Relaxed point defects in RaB6 (Pm-3m)

Each is one defect in a periodic cell, named by the atoms that it adds and removes. Nearby atoms may have rearranged, and its site needn't be the most stable one. Unless it was free, the lattice is the bulk crystal's, which may come from another functional.

B in place of one Ra atom (B55Ra8, charge -1), loosely relaxed in r2SCAN+rVV10:
63
Lattice="0 -4.3124 -8.6248 -8.6248 0 4.3124 -4.3124 8.6248 0" pbc="T T T"
B -2.062 -2.199 -7.791
B -3.389 -2.195 -6.556
B -2.178 -3.47 -6.499
B -0.876 -2.221 -6.496
B -2.159 -0.921 -6.516
B -6.468 0.869 -6.52
B -2.171 0.879 -6.504
B -5.213 2.142 -6.525
B -3.453 2.128 -6.511
B -6.469 3.388 -6.515
B -6.369 -2.187 -5.325
B -6.473 2.116 -5.258
B -2.129 -2.195 -5.242
Ra -8.656 0.041 -4.405
Ra -4.315 -0.013 -4.357
Ra -8.659 4.257 -4.37
Ra -4.351 4.178 -4.29
B -6.397 -2.209 -3.614
B -2.16 -2.195 -3.46
B -6.486 2.108 -3.458
B -2.158 2.129 -3.435
B -10.829 2.157 -3.45
B -7.903 -2.388 -3.035
B -5.29 -2.2 -2.216
B -6.622 -0.989 -2.216
B -2.168 -0.928 -2.184
B -6.547 0.84 -2.204
B -2.145 0.855 -2.172
B -7.768 2.135 -2.201
B -5.231 2.097 -2.18
B -3.419 2.104 -2.166
B -9.552 2.162 -2.185
B -10.867 3.402 -2.197
B -6.497 3.369 -2.198
B -10.937 5.189 -2.215
B -6.492 5.17 -2.197
B -7.764 6.426 -2.221
B -5.218 6.452 -2.189
B -7.87 -2.191 -1.503
B -10.802 2.134 -0.923
B -6.498 2.104 -0.942
B -2.115 2.105 -0.92
B -6.479 6.446 -0.937
B -10.713 6.439 -0.818
Ra -4.322 4.338 -0.053
Ra -4.279 -0.044 -0.03
Ra -8.62 4.283 -0.026
Ra -8.652 0.039 0.067
B -6.455 2.131 0.824
B -6.471 6.457 0.847
B -10.71 6.447 0.913
B -5.165 2.136 2.022
B -6.458 0.865 2.106
B -7.705 2.114 2.114
B -10.786 3.38 2.135
B -6.457 3.397 2.088
B -10.792 5.187 2.13
B -7.736 6.434 2.121
B -12.053 6.456 2.138
B -10.793 7.712 2.133
B -9.502 2.111 2.15
B -9.515 6.446 2.187
B -10.812 6.468 3.406
